Relaxed surfaces of YMgAl (P-62m)

Miller indices refer to the conventional cell with roughly a = 7.4 Å, c = 4.5 Å. A slab's termination, or an adsorbate's site, needn't be the most stable one. Unless it was free, the lattice is the bulk crystal's, which may come from another functional.

A (11-21) slab with O added as an adsorbate (Al9Mg9OY9), relaxed in RPBE with the first 15 atoms held:
28
Lattice="8.7398 0 0 -0.7581 8.7068 0 0 0 22.571" pbc="T T F"
Al 6.81 4.136 6.472
Al 3.53 7.143 6.472
Y 6.052 1.11 6.748
Y 0.581 6.125 6.748
Mg 2.724 0.742 7.001
Mg 0.502 2.778 7.001
Y 3.798 4.143 7.479
Mg 6.057 6.607 7.697
Al 0.044 0.048 7.836
Al 4.37 1.589 9.289
Al 1.204 4.491 9.289
Y 6.943 3.451 9.485
Y 2.836 7.216 9.485
Mg 6.771 0.156 9.987
Mg -0.432 6.759 9.987
Y 1.389 1.511 10.3
Al 5.502 6.063 10.623
Mg 3.612 3.906 10.825
Al 7.556 1.747 12.231
Al 1.214 7.725 12.175
Y 4.524 0.902 12.328
Y 0.409 4.574 12.536
Mg 3.49 6.17 12.899
Mg 5.958 4.055 13.059
Y 7.009 7.285 13.092
Al 3.18 3.409 13.615
O 7.455 5.318 13.646
Mg 1.303 1.372 13.657

A (11-21) slab with O added as an adsorbate (Al9Mg9OY9), relaxed in RPBE with the first 14 atoms held:
28
Lattice="8.7398 0 0 -0.7581 8.7068 0 0 0 22.571" pbc="T T F"
Mg 1.263 1.378 6.415
Al 3.107 3.389 6.539
Mg 5.826 4.029 7.107
Mg 3.509 6.154 7.107
Y 6.944 7.575 7.087
Y 4.49 0.884 7.753
Al 7.524 1.834 7.808
Y 0.491 4.55 7.753
Al 1.175 7.655 7.808
Mg 3.605 3.932 9.289
Al 5.574 6.08 9.337
Y 1.369 1.493 9.728
Mg 6.771 0.156 10.084
Mg -0.432 6.759 10.084
Y 6.917 3.477 10.503
Y 2.833 7.247 10.454
Al 4.345 1.597 10.811
Al 1.22 4.49 10.799
Al -0.716 8.686 12.218
Mg 6.052 6.551 12.344
Y 3.688 4.177 12.803
Mg 0.385 2.684 12.947
Mg 2.693 0.716 13.028
Y 6.048 1.069 13.314
Y 0.659 6.045 13.399
Al 6.782 4.085 13.582
Al 3.567 7.191 13.674
O 2.663 5.631 14.115
